Relaxed crystal structures

Be2GeO4 (P21/c), relaxed in HSE06:
{"group": "P2_1/a", "cell": {"a": 7.637, "b": 4.856, "c": 7.4, "beta": 105.17}, "sites": [["Be", "4e", 0.2309, 0.5904, 0.3803], ["Be", "4e", 0.4723, 0.5967, 0.1332], ["Ge", "4e", 0.3472, 0.0875, 0.2551], ["O", "4e", 0.5295, 0.9012, 0.2172], ["O", "4e", 0.1474, 1.0419, 0.0807], ["O", "4e", 0.2933, 0.9112, 0.4435], ["O", "4e", 0.3811, 0.4412, 0.2862]]}

Be2GeO4 (P-1), relaxed in HSE06:
{"group": "P-1", "cell": {"a": 7.394, "b": 7.356, "c": 5.629, "alpha": 89.89, "beta": 89.96, "gamma": 120.39}, "sites": [["Ge", "2i", 0.1736, 0.7496, 0.1239], ["Be", "2i", 0.1691, 0.763, 0.6272], ["Ge", "2i", 0.412, 0.1853, 0.3846], ["Be", "2i", 0.3909, 0.1862, 0.87], ["Be", "2i", 0.2375, 0.4017, 0.1143], ["Be", "2i", 0.2218, 0.396, 0.6327], ["O", "2i", 0.3305, 0.0334, 0.1169], ["O", "2i", 0.3309, 0.0244, 0.6381], ["O", "2i", 0.2894, 0.3326, 0.3758], ["O", "2i", 0.2833, 0.3219, 0.8716], ["O", "2i", 0.9767, 0.3179, 0.1341], ["O", "2i", 0.9662, 0.2953, 0.6138], ["O", "2i", 0.3514, 0.6618, 0.1236], ["O", "2i", 0.3174, 0.6567, 0.6255]]}
